Relaxed structures from a DFT study of the Σ57 (445)[1-10] symmetric tilt grain boundary in fcc Ir

They can include metastable forms and reference structures, such as a clean host or a free molecule. Learned potentials proposed many of the starting structures, and made any amorphous part.

One form of the boundary (Ir130), relaxed in r2SCAN:
130
Lattice="2.7188 0 0 0 20.5266 0 0 0 33.5873" pbc="T T T"
Ir 2.039 15.916 0.013
Ir 0.68 13.601 0.252
Ir 2.039 11.278 0.483
Ir 0.68 8.92 0.768
Ir 2.039 6.56 1.056
Ir 0.68 4.228 1.279
Ir 2.039 1.887 1.528
Ir 0.68 20.062 1.813
Ir 2.039 17.717 2.054
Ir 0.68 15.395 2.303
Ir 2.039 13.073 2.551
Ir 0.68 10.728 2.792
Ir 2.039 8.377 3.078
Ir 0.68 6.036 3.326
Ir 2.039 3.703 3.549
Ir 0.68 1.343 3.837
Ir 2.039 19.512 4.123
Ir 0.68 17.189 4.354
Ir 2.039 14.874 4.592
Ir 0.68 12.517 4.827
Ir 2.039 10.162 5.105
Ir 0.68 7.832 5.378
Ir 2.039 5.521 5.629
Ir 0.68 3.183 5.796
Ir 2.039 0.785 6.109
Ir 0.68 18.962 6.454
Ir 2.039 16.667 6.67
Ir 0.68 14.326 6.837
Ir 2.039 11.968 7.073
Ir 0.68 9.59 7.434
Ir 2.039 7.294 7.727
Ir 0.68 4.974 7.9
Ir 2.039 2.618 8.021
Ir 0.68 0.274 8.385
Ir 0.68 16.242 9.009
Ir 2.039 13.852 9.061
Ir 2.039 18.648 9.16
Ir 0.68 11.379 9.29
Ir 2.039 9.087 9.839
Ir 2.039 4.395 10.146
Ir 0.68 6.735 10.081
Ir 0.68 2.092 10.182
Ir 2.039 12.356 11.217
Ir 0.68 14.658 11.253
Ir 2.039 16.998 11.318
Ir 0.68 19.35 11.56
Ir 2.039 1.116 12.109
Ir 0.68 8.385 12.239
Ir 0.68 3.589 12.338
Ir 2.039 5.979 12.39
Ir 2.039 10.537 13.014
Ir 0.68 12.881 13.378
Ir 2.039 15.237 13.499
Ir 0.68 17.557 13.672
Ir 2.039 19.853 13.965
Ir 0.68 1.705 14.326
Ir 2.039 4.062 14.562
Ir 0.68 6.403 14.729
Ir 2.039 8.699 14.945
Ir 0.68 11.049 15.29
Ir 2.039 13.446 15.603
Ir 0.68 15.785 15.77
Ir 2.039 18.095 16.021
Ir 0.68 20.425 16.294
Ir 2.039 2.253 16.572
Ir 0.68 4.61 16.807
Ir 2.039 6.925 17.045
Ir 0.68 9.248 17.276
Ir 2.039 11.607 17.562
Ir 0.68 13.967 17.85
Ir 2.039 16.299 18.073
Ir 0.68 18.64 18.321
Ir 2.039 0.465 18.607
Ir 0.68 2.809 18.848
Ir 2.039 5.132 19.096
Ir 0.68 7.454 19.345
Ir 2.039 9.799 19.586
Ir 0.68 12.15 19.871
Ir 2.039 14.491 20.12
Ir 0.68 16.823 20.343
Ir 2.039 19.183 20.631
Ir 0.68 1.015 20.916
Ir 2.039 3.338 21.147
Ir 0.68 5.653 21.386
Ir 2.039 8.01 21.62
Ir 0.68 10.365 21.898
Ir 2.039 12.695 22.172
Ir 0.68 15.005 22.422
Ir 2.039 17.344 22.589
Ir 0.68 19.741 22.903
Ir 2.039 1.564 23.248
Ir 0.68 3.86 23.464
Ir 2.039 6.201 23.63
Ir 0.68 8.559 23.867
Ir 2.039 10.937 24.228
Ir 0.68 13.233 24.52
Ir 2.039 15.552 24.694
Ir 0.68 17.909 24.814
Ir 2.039 20.253 25.179
Ir 2.039 4.285 25.803
Ir 0.68 6.674 25.854
Ir 0.68 1.878 25.953
Ir 2.039 9.148 26.083
Ir 0.68 11.44 26.633
Ir 2.039 13.792 26.875
Ir 0.68 16.131 26.94
Ir 2.039 18.434 26.975
Ir 2.039 5.868 28.046
Ir 0.68 8.171 28.011
Ir 0.68 3.528 28.111
Ir 2.039 1.177 28.353
Ir 0.68 19.411 28.903
Ir 2.039 12.142 29.033
Ir 2.039 16.938 29.132
Ir 0.68 14.548 29.184
Ir 0.68 9.989 29.807
Ir 2.039 7.646 30.172
Ir 0.68 5.289 30.292
Ir 2.039 2.969 30.466
Ir 0.68 0.674 30.759
Ir 2.039 18.822 31.12
Ir 0.68 16.464 31.356
Ir 2.039 14.123 31.522
Ir 0.68 11.827 31.738
Ir 2.039 9.478 32.083
Ir 0.68 7.081 32.397
Ir 2.039 4.742 32.564
Ir 0.68 2.432 32.815
Ir 2.039 0.102 33.088
Ir 0.68 18.273 33.366

One form of the boundary (Ir130), relaxed in r2SCAN:
130
Lattice="2.7188 0 0 0 20.5266 0 0 0 33.6505" pbc="T T T"
Ir 1.359 13.069 0.294
Ir 0 10.719 0.604
Ir 1.359 8.359 0.869
Ir 0 6.032 1.078
Ir 1.359 3.71 1.177
Ir 0 1.351 1.376
Ir 1.359 19.524 1.674
Ir 0 17.217 1.999
Ir 1.359 14.883 2.294
Ir 0 12.535 2.575
Ir 1.359 10.156 2.882
Ir 0 7.797 3.217
Ir 0 3.132 3.416
Ir 1.359 5.482 3.354
Ir 1.359 0.803 3.631
Ir 0 19.079 4.043
Ir 1.359 16.742 4.325
Ir 0 14.404 4.593
Ir 1.359 12.016 4.844
Ir 0 9.592 5.162
Ir 1.359 2.489 5.58
Ir 0 4.818 5.608
Ir 1.359 7.237 5.648
Ir 1.359 20.165 6.187
Ir 0 17.831 6.475
Ir 1.359 15.483 6.711
Ir 0 13.082 6.932
Ir 1.359 10.731 7.16
Ir 0 1.461 7.573
Ir 1.359 3.875 7.801
Ir 0 6.229 7.89
Ir 1.359 8.471 8.235
Ir 1.359 18.735 8.569
Ir 0 16.492 8.914
Ir 1.359 14.138 9.003
Ir 0 11.724 9.231
Ir 1.359 0.468 9.644
Ir 0 2.818 9.872
Ir 1.359 5.22 10.093
Ir 0 7.568 10.33
Ir 1.359 9.902 10.617
Ir 1.359 12.752 11.224
Ir 0 15.081 11.197
Ir 1.359 17.501 11.157
Ir 0 19.856 11.643
Ir 1.359 1.753 11.96
Ir 0 4.14 12.212
Ir 1.359 6.479 12.48
Ir 0 8.816 12.761
Ir 1.359 11.066 13.173
Ir 0 13.396 13.388
Ir 1.359 15.745 13.451
Ir 0 18.06 13.588
Ir 1.359 20.419 13.923
Ir 0 2.272 14.23
Ir 1.359 4.62 14.511
Ir 0 6.954 14.805
Ir 1.359 9.261 15.13
Ir 0 11.614 15.428
Ir 1.359 13.974 15.628
Ir 0 16.295 15.726
Ir 1.359 18.623 15.935
Ir 0 0.456 16.2
Ir 1.359 2.806 16.51
Ir 0 5.132 16.815
Ir 1.359 7.458 17.12
Ir 0 9.807 17.429
Ir 1.359 12.167 17.694
Ir 0 14.495 17.903
Ir 1.359 16.816 18.002
Ir 0 19.176 18.201
Ir 1.359 1.003 18.5
Ir 0 3.31 18.824
Ir 1.359 5.644 19.119
Ir 0 7.991 19.4
Ir 1.359 10.371 19.707
Ir 0 12.73 20.042
Ir 1.359 15.044 20.179
Ir 0 17.394 20.241
Ir 1.359 19.723 20.456
Ir 0 1.448 20.868
Ir 1.359 3.785 21.15
Ir 0 6.123 21.418
Ir 1.359 8.511 21.669
Ir 0 10.934 21.987
Ir 0 15.709 22.433
Ir 1.359 18.037 22.405
Ir 1.359 13.289 22.473
Ir 1.359 0.362 23.012
Ir 0 2.696 23.3
Ir 1.359 5.043 23.536
Ir 0 7.445 23.757
Ir 1.359 9.795 23.986
Ir 0 19.066 24.399
Ir 1.359 16.652 24.626
Ir 0 14.297 24.716
Ir 1.359 12.055 25.06
Ir 1.359 1.792 25.394
Ir 0 4.034 25.739
Ir 1.359 6.389 25.829
Ir 0 8.803 26.056
Ir 1.359 20.059 26.469
Ir 0 17.708 26.697
Ir 1.359 15.307 26.919
Ir 0 12.959 27.155
Ir 1.359 10.625 27.443
Ir 1.359 3.026 27.982
Ir 0 5.445 28.022
Ir 1.359 7.774 28.05
Ir 0 0.671 28.468
Ir 1.359 18.774 28.785
Ir 0 16.386 29.037
Ir 1.359 14.048 29.305
Ir 0 11.711 29.587
Ir 1.359 9.46 29.999
Ir 0 7.131 30.213
Ir 1.359 4.781 30.276
Ir 0 2.467 30.413
Ir 1.359 0.108 30.748
Ir 0 18.255 31.055
Ir 1.359 15.907 31.336
Ir 0 13.573 31.631
Ir 1.359 11.266 31.955
Ir 0 8.913 32.253
Ir 1.359 6.553 32.453
Ir 0 4.232 32.552
Ir 1.359 1.904 32.76
Ir 0 20.07 33.025
Ir 1.359 17.721 33.335
Ir 0 15.395 33.64

One form of the boundary (Ir130), relaxed in r2SCAN:
130
Lattice="2.7188 0 0 0 20.5266 0 0 0 33.5875" pbc="T T T"
Ir 0.68 10.016 0.26
Ir 2.039 7.688 0.539
Ir 0.68 5.362 0.782
Ir 2.039 3.006 0.954
Ir 0.68 0.626 1.253
Ir 2.039 18.804 1.544
Ir 0.68 16.498 1.804
Ir 2.039 14.155 2.032
Ir 0.68 11.807 2.275
Ir 2.039 9.449 2.614
Ir 0.68 7.127 2.861
Ir 2.039 4.796 3.03
Ir 0.68 2.448 3.182
Ir 2.039 0.082 3.556
Ir 0.68 18.351 3.94
Ir 2.039 16.015 4.109
Ir 0.68 13.631 4.309
Ir 2.039 11.223 4.539
Ir 0.68 8.895 4.978
Ir 2.039 6.539 5.167
Ir 0.68 4.206 5.27
Ir 2.039 1.907 5.357
Ir 2.039 19.43 6.091
Ir 2.039 14.681 6.418
Ir 0.68 17.052 6.361
Ir 0.68 12.202 6.574
Ir 0.68 0.959 7.289
Ir 2.039 8.138 7.318
Ir 2.039 3.505 7.473
Ir 0.68 5.857 7.493
Ir 2.039 10.528 8.03
Ir 2.039 13.211 8.596
Ir 0.68 15.503 8.618
Ir 2.039 17.862 8.592
Ir 0.68 20.023 9.324
Ir 2.039 1.804 9.484
Ir 0.68 4.197 9.682
Ir 2.039 6.58 9.792
Ir 0.68 8.94 9.929
Ir 2.039 11.258 10.474
Ir 0.68 13.599 10.785
Ir 2.039 15.939 10.943
Ir 0.68 18.21 11.181
Ir 2.039 0.048 11.523
Ir 0.68 2.422 11.729
Ir 2.039 4.78 11.925
Ir 0.68 7.115 12.119
Ir 2.039 9.417 12.401
Ir 0.68 11.768 12.727
Ir 2.039 14.136 13.024
Ir 0.68 16.445 13.253
Ir 2.039 18.778 13.489
Ir 0.68 0.618 13.764
Ir 2.039 2.98 13.992
Ir 0.68 5.316 14.228
Ir 2.039 7.633 14.467
Ir 0.68 9.962 14.726
Ir 2.039 12.314 15.026
Ir 0.68 14.643 15.3
Ir 2.039 16.978 15.513
Ir 0.68 19.343 15.774
Ir 2.039 1.181 16.048
Ir 0.68 3.518 16.282
Ir 2.039 5.835 16.541
Ir 0.68 8.172 16.788
Ir 2.039 10.511 17.054
Ir 0.68 12.838 17.332
Ir 2.039 15.165 17.575
Ir 0.68 17.52 17.748
Ir 2.039 19.9 18.047
Ir 0.68 1.722 18.338
Ir 2.039 4.029 18.598
Ir 0.68 6.371 18.826
Ir 2.039 8.72 19.069
Ir 0.68 11.078 19.407
Ir 2.039 13.399 19.655
Ir 0.68 15.731 19.823
Ir 2.039 18.078 19.976
Ir 0.68 20.445 20.35
Ir 2.039 2.175 20.733
Ir 0.68 4.511 20.903
Ir 2.039 6.896 21.103
Ir 0.68 9.304 21.333
Ir 2.039 11.632 21.772
Ir 0.68 13.987 21.961
Ir 2.039 16.321 22.064
Ir 0.68 18.62 22.15
Ir 0.68 1.097 22.884
Ir 2.039 3.475 23.155
Ir 0.68 5.846 23.211
Ir 2.039 8.325 23.368
Ir 0.68 12.388 24.112
Ir 2.039 19.568 24.083
Ir 2.039 14.669 24.286
Ir 0.68 17.022 24.267
Ir 0.68 9.999 24.824
Ir 0.68 2.664 25.386
Ir 2.039 5.024 25.412
Ir 0.68 7.315 25.389
Ir 2.039 0.503 26.118
Ir 0.68 18.723 26.278
Ir 2.039 16.329 26.476
Ir 0.68 13.947 26.585
Ir 2.039 11.587 26.723
Ir 0.68 9.268 27.267
Ir 2.039 6.928 27.578
Ir 0.68 4.587 27.737
Ir 2.039 2.317 27.975
Ir 0.68 20.478 28.317
Ir 2.039 18.104 28.523
Ir 0.68 15.747 28.719
Ir 2.039 13.412 28.913
Ir 0.68 11.11 29.195
Ir 2.039 8.759 29.521
Ir 0.68 6.391 29.818
Ir 2.039 4.082 30.046
Ir 0.68 1.749 30.283
Ir 2.039 19.908 30.558
Ir 0.68 17.546 30.786
Ir 2.039 15.21 31.021
Ir 0.68 12.893 31.26
Ir 2.039 10.565 31.52
Ir 0.68 8.213 31.82
Ir 2.039 5.883 32.094
Ir 0.68 3.549 32.306
Ir 2.039 1.183 32.568
Ir 0.68 19.346 32.842
Ir 2.039 17.009 33.076
Ir 0.68 14.691 33.335
Ir 2.039 12.355 33.582

The cleaved cell (Ir130), relaxed in r2SCAN:
130
Lattice="2.7188 0 0 0 20.5266 0 0 0 46.5873" pbc="T T F"
Ir 2.04 12.468 6.875
Ir 0.68 14.707 7.086
Ir 2.04 17.025 7.341
Ir 0.68 19.367 7.591
Ir 2.04 1.166 7.842
Ir 0.68 3.501 8.088
Ir 2.04 5.835 8.34
Ir 0.68 8.185 8.597
Ir 2.04 10.495 8.715
Ir 0.68 12.839 9.065
Ir 2.04 15.235 9.334
Ir 0.68 17.565 9.583
Ir 2.04 19.899 9.837
Ir 0.68 1.709 10.083
Ir 2.04 4.046 10.329
Ir 0.68 6.394 10.579
Ir 2.04 8.74 10.835
Ir 0.68 11.068 11.053
Ir 2.04 13.412 11.322
Ir 0.68 15.755 11.59
Ir 2.04 18.102 11.855
Ir 0.68 20.442 12.123
Ir 2.04 2.253 12.359
Ir 0.68 4.585 12.594
Ir 2.04 6.919 12.859
Ir 0.68 9.267 13.114
Ir 2.04 11.608 13.353
Ir 0.68 13.955 13.628
Ir 2.04 16.296 13.876
Ir 0.68 18.645 14.148
Ir 2.04 0.465 14.437
Ir 0.68 2.797 14.654
Ir 2.04 5.132 14.884
Ir 0.68 7.464 15.151
Ir 2.04 9.813 15.417
Ir 0.68 12.156 15.666
Ir 2.04 14.493 15.91
Ir 0.68 16.827 16.15
Ir 2.04 19.192 16.448
Ir 0.68 1.027 16.74
Ir 2.04 3.347 16.952
Ir 0.68 5.658 17.18
Ir 2.04 8.019 17.425
Ir 0.68 10.375 17.717
Ir 2.04 12.701 17.974
Ir 0.68 15.011 18.217
Ir 2.04 17.354 18.394
Ir 0.68 19.749 18.714
Ir 2.04 1.577 19.066
Ir 0.68 3.87 19.269
Ir 2.04 6.207 19.425
Ir 0.68 8.565 19.673
Ir 2.04 10.949 20.034
Ir 0.68 13.243 20.322
Ir 2.04 15.559 20.495
Ir 0.68 17.915 20.618
Ir 2.04 20.261 20.982
Ir 2.04 4.296 21.602
Ir 0.68 6.681 21.652
Ir 0.68 1.887 21.763
Ir 2.04 9.157 21.881
Ir 0.68 11.454 22.438
Ir 2.04 13.805 22.669
Ir 0.68 16.146 22.739
Ir 2.04 18.447 22.779
Ir 2.04 5.883 23.848
Ir 0.68 8.184 23.809
Ir 0.68 3.541 23.918
Ir 2.04 1.19 24.149
Ir 0.68 19.421 24.706
Ir 2.04 12.151 24.824
Ir 2.04 16.945 24.935
Ir 0.68 14.559 24.985
Ir 0.68 9.998 25.606
Ir 2.04 7.652 25.97
Ir 0.68 5.296 26.092
Ir 2.04 2.98 26.266
Ir 0.68 0.686 26.554
Ir 2.04 18.828 26.915
Ir 0.68 16.471 27.163
Ir 2.04 14.133 27.318
Ir 0.68 11.84 27.521
Ir 2.04 9.486 27.873
Ir 0.68 7.091 28.194
Ir 2.04 4.748 28.37
Ir 0.68 2.438 28.613
Ir 2.04 0.112 28.87
Ir 0.68 18.283 29.162
Ir 2.04 15.921 29.408
Ir 0.68 13.61 29.636
Ir 2.04 11.29 29.847
Ir 0.68 8.929 30.139
Ir 2.04 6.564 30.437
Ir 0.68 4.23 30.678
Ir 2.04 1.893 30.921
Ir 0.68 20.076 31.171
Ir 2.04 17.727 31.436
Ir 0.68 15.396 31.703
Ir 2.04 13.061 31.933
Ir 0.68 10.728 32.15
Ir 2.04 8.381 32.44
Ir 0.68 6.033 32.711
Ir 2.04 3.691 32.96
Ir 0.68 1.344 33.234
Ir 2.04 19.531 33.473
Ir 0.68 17.183 33.729
Ir 2.04 14.849 33.994
Ir 0.68 12.516 34.228
Ir 2.04 10.179 34.464
Ir 0.68 7.838 34.732
Ir 2.04 5.492 34.997
Ir 0.68 3.148 35.266
Ir 2.04 0.805 35.535
Ir 0.68 19.003 35.752
Ir 2.04 16.657 36.009
Ir 0.68 14.309 36.258
Ir 2.04 11.972 36.505
Ir 0.68 9.635 36.75
Ir 2.04 7.302 37.005
Ir 0.68 4.972 37.254
Ir 2.04 2.576 37.522
Ir 0.68 0.232 37.872
Ir 2.04 18.448 37.99
Ir 0.68 16.098 38.247
Ir 2.04 13.764 38.499
Ir 0.68 11.429 38.746
Ir 2.04 9.104 38.997
Ir 0.68 6.761 39.246
Ir 2.04 4.443 39.502
Ir 0.68 2.205 39.712

The cleaved cell (Ir130), relaxed in r2SCAN:
130
Lattice="2.7188 0 0 0 20.5266 0 0 0 46.5873" pbc="T T F"
Ir 0.68 3.654 6.705
Ir 2.04 5.893 6.921
Ir 0.68 8.209 7.17
Ir 2.04 10.553 7.416
Ir 0.68 12.876 7.661
Ir 2.04 15.211 7.906
Ir 0.68 17.551 8.167
Ir 2.04 19.902 8.435
Ir 0.68 1.679 8.543
Ir 2.04 4.026 8.893
Ir 0.68 6.424 9.173
Ir 2.04 8.752 9.412
Ir 0.68 11.079 9.659
Ir 2.04 13.422 9.9
Ir 0.68 15.758 10.146
Ir 2.04 18.107 10.402
Ir 0.68 20.455 10.678
Ir 2.04 2.254 10.88
Ir 0.68 4.594 11.144
Ir 2.04 6.938 11.429
Ir 0.68 9.288 11.697
Ir 2.04 11.626 11.939
Ir 0.68 13.962 12.176
Ir 2.04 16.299 12.411
Ir 0.68 18.638 12.685
Ir 2.04 0.462 12.966
Ir 0.68 2.794 13.174
Ir 2.04 5.136 13.448
Ir 0.68 7.467 13.719
Ir 2.04 9.82 13.992
Ir 0.68 12.167 14.243
Ir 2.04 14.498 14.467
Ir 0.68 16.834 14.69
Ir 2.04 19.196 14.989
Ir 0.68 1.027 15.283
Ir 2.04 3.346 15.488
Ir 0.68 5.657 15.74
Ir 2.04 8.021 15.997
Ir 0.68 10.38 16.287
Ir 2.04 12.712 16.54
Ir 0.68 15.022 16.773
Ir 2.04 17.361 16.936
Ir 0.68 19.754 17.256
Ir 2.04 1.577 17.608
Ir 0.68 3.864 17.815
Ir 2.04 6.204 17.986
Ir 0.68 8.567 18.243
Ir 2.04 10.955 18.602
Ir 0.68 13.249 18.885
Ir 2.04 15.567 19.049
Ir 0.68 17.922 19.164
Ir 2.04 20.266 19.524
Ir 2.04 4.292 20.156
Ir 0.68 6.68 20.213
Ir 0.68 1.886 20.323
Ir 2.04 9.163 20.449
Ir 0.68 11.458 21.002
Ir 2.04 13.813 21.233
Ir 0.68 16.152 21.291
Ir 2.04 18.454 21.325
Ir 2.04 5.876 22.407
Ir 0.68 8.175 22.37
Ir 0.68 3.538 22.466
Ir 2.04 1.19 22.708
Ir 0.68 19.421 23.256
Ir 2.04 12.156 23.384
Ir 0.68 14.564 23.547
Ir 2.04 16.95 23.485
Ir 0.68 10 24.162
Ir 2.04 7.656 24.531
Ir 0.68 5.298 24.652
Ir 2.04 2.981 24.824
Ir 0.68 0.685 25.105
Ir 2.04 18.825 25.465
Ir 0.68 16.462 25.711
Ir 2.04 14.125 25.876
Ir 0.68 11.836 26.09
Ir 2.04 9.485 26.434
Ir 0.68 7.085 26.757
Ir 2.04 4.746 26.925
Ir 0.68 2.439 27.166
Ir 2.04 0.112 27.422
Ir 0.68 18.279 27.707
Ir 2.04 15.916 27.959
Ir 0.68 13.602 28.2
Ir 2.04 11.282 28.408
Ir 0.68 8.925 28.698
Ir 2.04 6.564 29.002
Ir 0.68 4.232 29.242
Ir 2.04 1.892 29.466
Ir 0.68 20.074 29.719
Ir 2.04 17.724 29.981
Ir 0.68 15.389 30.252
Ir 2.04 13.054 30.509
Ir 0.68 10.722 30.718
Ir 2.04 8.382 31.001
Ir 0.68 6.029 31.27
Ir 2.04 3.68 31.52
Ir 0.68 1.345 31.78
Ir 2.04 19.534 32.01
Ir 0.68 17.192 32.266
Ir 2.04 14.851 32.538
Ir 0.68 12.507 32.802
Ir 2.04 10.163 33.036
Ir 0.68 7.82 33.289
Ir 2.04 5.489 33.565
Ir 0.68 3.156 33.798
Ir 2.04 0.82 34.088
Ir 0.68 19.014 34.303
Ir 2.04 16.661 34.541
Ir 0.68 14.304 34.827
Ir 2.04 11.963 35.096
Ir 0.68 9.65 35.329
Ir 2.04 7.296 35.56
Ir 0.68 4.939 35.819
Ir 2.04 2.592 36.108
Ir 0.68 0.268 36.385
Ir 2.04 18.455 36.583
Ir 0.68 16.127 36.795
Ir 2.04 13.754 37.068
Ir 0.68 11.338 37.471
Ir 2.04 9.044 37.567
Ir 0.68 6.745 37.806
Ir 2.04 4.444 38.066
Ir 0.68 2.173 38.389
Ir 0.68 19.363 38.74
Ir 2.04 17.075 38.921
Ir 0.68 14.805 39.146
Ir 2.04 12.566 39.37
Ir 2.04 0.643 39.882
